Relaxed surfaces of Zr3S6In (P-31m)

Miller indices refer to the conventional cell with roughly a = 6.3 Å, c = 7.8 Å. A slab's termination, or an adsorbate's site, needn't be the most stable one. Unless it was free, the lattice is the bulk crystal's, which may come from another functional.

A (0001) slab (4 In, 24 S and 12 Zr atoms), relaxed in r2SCAN:
40
Lattice="6.3255 0 0 0 10.956 0 0 0 30.5961" pbc="T T F"
In 6.321 0 7.919
S 4.245 0 9.929
S 1.046 1.785 9.926
S 4.221 3.602 9.88
S 1.016 5.478 9.873
S 4.221 7.354 9.88
S 1.046 9.171 9.926
Zr 3.161 5.478 11.237
Zr 3.171 1.832 11.42
Zr 6.311 3.661 11.37
Zr 6.311 7.295 11.37
Zr 3.171 9.124 11.42
Zr 6.318 0 11.513
S 2.112 3.691 12.838
S 5.234 5.478 12.834
S 2.112 7.265 12.838
S 2.133 0 12.921
S 5.266 1.865 12.918
S 5.266 9.091 12.918
In 3.172 5.478 15.101
In 6.316 0 15.495
S 4.223 3.613 17.678
S 1.029 5.478 17.676
S 4.223 7.343 17.678
S 4.254 0 17.762
S 1.051 1.787 17.758
S 1.051 9.169 17.758
Zr 3.17 5.478 19.083
Zr 3.177 1.817 19.226
Zr 6.317 3.646 19.176
Zr 6.317 7.31 19.176
Zr 3.177 9.139 19.226
Zr 0.002 0 19.359
S 2.146 0 20.723
S 5.267 1.876 20.716
S 2.117 3.693 20.67
S 5.243 5.478 20.667
S 2.117 7.263 20.67
S 5.267 9.08 20.716
In 3.167 5.478 22.677

A (0001) slab (2 In, 12 S and 6 Zr atoms), relaxed in r2SCAN with the first 7 atoms held:
20
Lattice="6.3255 0 0 -3.1627 5.478 0 0 0 28.1871" pbc="T T F"
In 0 0 12.889
S 4.217 0 15.298
S 1.054 1.826 15.298
S -2.109 3.652 15.298
Zr 0 0 16.788
Zr 3.163 1.826 16.788
Zr 0 3.652 16.788
S 4.195 0 7.542
S 1.065 1.845 7.542
S -2.098 3.633 7.542
Zr 0 0 8.92
Zr 3.163 1.826 9.016
Zr 0 3.652 9.016
S 2.088 0 10.488
S -1.044 1.809 10.488
S 2.119 3.669 10.488
S 2.106 0 18.317
S -1.053 1.824 18.317
S 2.11 3.654 18.317
In 0 0 20.275
